Relaxed surfaces of Hf2ReCu (Fm-3m)

Miller indices refer to the conventional cell with roughly a = 6.5 Å. A slab's termination, or an adsorbate's site, needn't be the most stable one. Unless it was free, the lattice is the bulk crystal's, which may come from another functional.

A (110) slab (4 Cu, 8 Hf and 4 Re atoms), relaxed in RPBE:
16
Lattice="4.6557 0 0 0 6.5842 0 0 0 21.9836" pbc="T T F"
Hf 2.328 1.602 7.514
Hf 2.328 4.983 7.514
Cu 0 3.292 7.632
Re 0 0 7.699
Re 2.328 3.292 9.749
Cu 2.328 0 9.834
Hf 0 1.615 9.839
Hf 0 4.97 9.839
Hf 2.328 1.677 12.145
Cu 0 3.292 12.149
Hf 2.328 4.907 12.145
Re 0 0 12.234
Re 2.328 3.292 14.284
Cu 2.328 0 14.352
Hf 0 1.69 14.469
Hf 0 4.894 14.469

A (110) slab with H added as an adsorbate (8 Cu, 1 H, 16 Hf and 8 Re atoms), relaxed in RPBE with the first 16 atoms held:
33
Lattice="4.6557 6.5842 0 -4.6557 6.5842 0 0 0 21.9836" pbc="T T F"
Hf -2.328 4.983 6.264
Hf 2.328 4.983 6.264
Hf -2.328 8.186 6.264
Hf 2.328 8.186 6.264
Re 0 0 6.449
Cu 0 3.292 6.382
Re 0 6.584 6.449
Cu 0 9.876 6.382
Re -2.328 3.292 8.499
Re 2.328 3.292 8.499
Hf 0 1.615 8.589
Hf 0 4.97 8.589
Cu -2.328 6.584 8.584
Cu 2.328 6.584 8.584
Hf 0 8.199 8.589
Hf 0 11.554 8.589
Cu -0.004 3.292 10.902
Hf -2.33 4.921 10.886
Hf 2.334 4.904 10.896
Hf 2.325 8.247 10.886
Hf -2.322 8.264 10.896
Cu 0.059 9.876 10.943
Re 0.002 0.005 10.985
Re 0.002 6.579 10.985
Re 2.328 3.292 13.033
Cu -2.336 6.585 13.099
Cu 2.32 6.584 13.099
Re 2.292 9.876 13.06
Hf 0.016 1.693 13.219
Hf 0.016 4.891 13.219
Hf 0.006 8.272 13.226
Hf 0.006 11.481 13.226
H -1.034 3.292 14.323

A (110) slab with H added as an adsorbate (8 Cu, 1 H, 16 Hf and 8 Re atoms), relaxed in RPBE with the first 16 atoms held:
33
Lattice="4.6557 6.5842 0 -4.6557 6.5842 0 0 0 21.9836" pbc="T T F"
Hf -2.328 4.983 6.264
Hf 2.328 4.983 6.264
Hf -2.328 8.186 6.264
Hf 2.328 8.186 6.264
Re 0 0 6.449
Cu 0 3.292 6.382
Re 0 6.584 6.449
Cu 0 9.876 6.382
Re -2.328 3.292 8.499
Re 2.328 3.292 8.499
Hf 0 1.615 8.589
Hf 0 4.97 8.589
Cu -2.328 6.584 8.584
Cu 2.328 6.584 8.584
Hf 0 8.199 8.589
Hf 0 11.554 8.589
Cu 0.002 3.277 10.902
Hf -2.328 4.902 10.899
Hf 2.329 4.902 10.898
Hf -2.328 8.267 10.899
Hf 2.329 8.266 10.898
Cu 0.002 9.891 10.902
Re 0.001 0 10.982
Re 0 6.584 10.981
Re -2.328 3.292 13.038
Re 2.327 3.292 13.038
Cu -2.255 6.584 13.068
Cu 2.257 6.584 13.068
Hf 0.002 4.872 13.211
Hf 0.002 8.296 13.211
Hf -0.001 1.628 13.25
Hf -0.001 11.541 13.25
H 4.633 6.584 14.473

A (110) slab with H added as an adsorbate (8 Cu, 1 H, 16 Hf and 8 Re atoms), relaxed in RPBE with the first 16 atoms held:
33
Lattice="4.6557 6.5842 0 -4.6557 6.5842 0 0 0 21.9836" pbc="T T F"
Hf -2.328 4.983 6.264
Hf 2.328 4.983 6.264
Hf -2.328 8.186 6.264
Hf 2.328 8.186 6.264
Re 0 0 6.449
Cu 0 3.292 6.382
Re 0 6.584 6.449
Cu 0 9.876 6.382
Re -2.328 3.292 8.499
Re 2.328 3.292 8.499
Hf 0 1.615 8.589
Hf 0 4.97 8.589
Cu -2.328 6.584 8.584
Cu 2.328 6.584 8.584
Hf 0 8.199 8.589
Hf 0 11.554 8.589
Cu 0.078 3.292 10.921
Hf -2.328 4.885 10.904
Hf 2.328 4.971 10.869
Hf -2.328 8.197 10.869
Hf 2.328 8.284 10.904
Cu -0.078 9.876 10.921
Re 0 0 10.985
Re 0 6.584 10.985
Re -2.328 3.292 13.048
Re 2.328 3.292 13.105
Cu -2.328 6.545 13.105
Cu 2.328 6.623 13.105
Hf 0.03 1.697 13.228
Hf 0.03 4.887 13.228
Hf -0.03 8.281 13.228
Hf -0.03 11.471 13.228
H 2.328 3.292 14.83

A (111) slab (8 Cu, 16 Hf and 8 Re atoms), relaxed in r2SCAN:
32
Lattice="4.5954 0 0 0 7.9594 0 0 0 30.0084" pbc="T T F"
Cu 0 2.673 7.874
Hf 2.298 1.262 8.432
Hf 0 5.36 8.461
Re 0 0.019 9.446
Re 2.298 3.957 9.376
Hf 2.298 6.613 10.245
Hf 0 2.666 10.357
Cu 2.298 1.307 11.208
Cu 0 5.327 11.211
Hf 2.298 3.991 12.185
Hf 0 7.951 12.199
Re 2.298 6.629 13.131
Re 0 2.661 13.155
Hf 2.298 1.324 14.059
Hf 0 5.312 14.069
Cu 0 0.006 15.011
Cu 2.298 3.974 14.997
Hf 0 2.656 15.95
Hf 2.298 6.627 15.94
Re 2.298 1.319 16.854
Re 0 5.31 16.877
Hf 2.298 3.988 17.809
Hf 0 7.948 17.823
Cu 0 2.673 18.801
Cu 2.298 6.612 18.797
Hf 2.298 1.314 19.651
Hf 0 5.326 19.763
Re 0 0.022 20.632
Re 2.298 3.961 20.563
Hf 2.298 6.579 21.547
Hf 0 2.718 21.576
Cu 2.298 1.306 22.135

A (111) slab (4 Cu, 8 Hf and 4 Re atoms), relaxed in r2SCAN with the first 6 atoms held:
16
Lattice="4.5954 0 0 -2.2977 3.9797 0 0 0 29.0703" pbc="T T F"
Hf 0 0 12.19
Re 0 2.653 13.128
Hf 2.298 1.327 14.066
Cu 0 0 15.004
Hf 0 2.653 15.942
Re 2.298 1.327 16.88
Cu 0 2.653 7.83
Hf 2.298 1.327 8.399
Re 0 0 9.344
Hf 0 2.653 10.32
Cu 2.298 1.327 11.176
Hf 0 0 17.825
Cu 0 2.653 18.763
Hf 2.298 1.327 19.736
Re 0 0 20.553
Hf 0 2.653 21.5

A (110) slab (7 Cu, 14 Hf and 7 Re atoms), relaxed in r2SCAN:
28
Lattice="4.5954 0 0 0 6.4988 0 0 0 28.7861" pbc="T T F"
Hf 2.298 1.583 7.502
Hf 2.298 4.915 7.502
Re 0 0 7.688
Cu 0 3.249 7.668
Cu 2.298 0 9.804
Hf 0 1.602 9.804
Re 2.298 3.249 9.752
Hf 0 4.897 9.804
Re 0 0 12.121
Hf 2.298 1.632 12.088
Cu 0 3.249 12.085
Hf 2.298 4.867 12.088
Cu 2.298 0 14.393
Hf 0 1.627 14.393
Re 2.298 3.249 14.393
Hf 0 4.872 14.393
Re 0 0 16.665
Hf 2.298 1.632 16.698
Cu 0 3.249 16.701
Hf 2.298 4.867 16.698
Cu 2.298 0 18.982
Hf 0 1.602 18.982
Re 2.298 3.249 19.035
Hf 0 4.897 18.982
Re 0 0 21.098
Cu 0 3.249 21.118
Hf 2.298 1.583 21.284
Hf 2.298 4.915 21.284

A (331) slab (14 Cu, 28 Hf and 14 Re atoms), relaxed in r2SCAN:
56
Lattice="9.1907 0 0 2.2977 10.0153 0 0 0 25.4365" pbc="T T F"
Cu 4.597 2.979 7.853
Hf 2.233 1.614 7.983
Hf 6.959 1.614 7.984
Re 4.599 0.133 8.435
Re 9.188 0.054 8.446
Hf 4.621 8.534 8.604
Hf 9.168 8.524 8.608
Cu 2.291 6.877 9.13
Cu 6.9 6.882 9.133
Hf 9.189 5.219 9.302
Hf 4.598 5.294 9.303
Re 2.315 3.698 9.778
Re 6.877 3.699 9.784
Hf 9.19 2.15 10.127
Hf 4.597 2.115 10.215
Cu 2.292 0.535 10.503
Cu 6.9 0.532 10.505
Hf 2.298 8.976 10.841
Hf 6.894 8.981 10.844
Re 9.188 7.346 11.149
Re 4.6 7.363 11.163
Hf 2.294 5.762 11.575
Hf 6.897 5.769 11.589
Cu 9.191 4.273 11.948
Cu 4.595 4.295 11.972
Hf 2.291 2.653 12.37
Hf 6.9 2.656 12.373
Re 4.597 1.046 12.743
Re 9.189 1.063 12.694
Hf 4.602 9.471 13.066
Hf 9.184 9.468 13.064
Cu 2.298 7.829 13.464
Cu 6.893 7.851 13.488
Hf 9.186 6.355 13.848
Hf 4.599 6.362 13.862
Re 2.293 4.761 14.273
Re 6.896 4.778 14.288
Hf 4.595 3.147 14.596
Hf 9.19 3.143 14.592
Cu 2.303 1.573 14.933
Cu 6.886 1.577 14.932
Hf 2.296 10.009 15.221
Hf 6.894 9.974 15.309
Re 4.578 8.426 15.658
Re 9.207 8.425 15.653
Hf 2.295 6.83 16.134
Hf 6.895 6.905 16.135
Cu 4.602 5.247 16.306
Cu 9.183 5.242 16.303
Hf 2.272 3.59 16.833
Hf 6.915 3.6 16.829
Re 9.187 1.975 17.002
Re 4.598 2.055 16.991
Hf 2.362 0.494 17.453
Hf 6.827 0.495 17.452
Cu 2.296 9.145 17.584

A (311) slab (14 Cu, 28 Hf and 14 Re atoms), relaxed in r2SCAN:
56
Lattice="7.9594 0 0 2.6531 8.7994 0 0 0 28.7163" pbc="T T F"
Re 7.809 0.042 7.798
Hf 5.338 0.776 8.043
Hf 6.483 5.249 8.125
Cu 2.717 1.535 8.697
Cu 4.029 6.041 8.719
Hf 7.906 2.368 8.973
Hf 9.27 6.846 8.975
Re 5.329 3.225 9.492
Re 6.671 7.546 9.489
Hf 2.661 4.005 9.903
Hf 3.951 8.411 9.918
Cu 6.65 0.389 10.435
Cu 7.969 4.801 10.38
Hf 4.01 1.19 10.927
Hf 5.325 5.595 10.965
Re 1.334 2.021 11.39
Re 2.637 6.385 11.404
Hf 6.649 2.801 11.909
Hf 7.967 7.192 11.912
Cu 3.947 3.595 12.376
Cu 5.284 8.017 12.418
Hf 0.005 0.001 12.885
Hf 1.334 4.396 12.875
Re 5.31 0.802 13.385
Re 6.634 5.198 13.404
Hf 2.652 1.606 13.872
Hf 3.972 5.996 13.873
Cu 7.959 2.4 14.358
Cu 9.286 6.8 14.358
Hf 5.307 3.194 14.844
Hf 6.641 7.603 14.843
Re 2.649 3.998 15.331
Re 3.979 8.402 15.312
Hf 6.626 0.403 15.841
Hf 7.954 4.798 15.831
Cu 4.012 1.204 16.341
Cu 5.328 5.582 16.298
Hf 1.31 1.999 16.808
Hf 2.646 6.408 16.804
Re 6.625 2.778 17.326
Re 7.976 7.214 17.312
Hf 3.949 3.609 17.79
Hf 5.287 8.004 17.751
Cu 9.268 4.411 18.281
Cu 10.603 8.798 18.337
Hf 5.298 0.795 18.813
Hf 6.662 5.188 18.798
Re 2.63 1.574 19.225
Re 3.941 6.053 19.227
Hf 8.013 2.432 19.744
Hf 9.302 6.753 19.741
Cu 5.242 3.265 20.02
Cu 6.584 7.558 19.997
Hf 4.129 8.35 20.592
Hf 2.622 4.024 20.673
Re 8.109 4.757 20.918
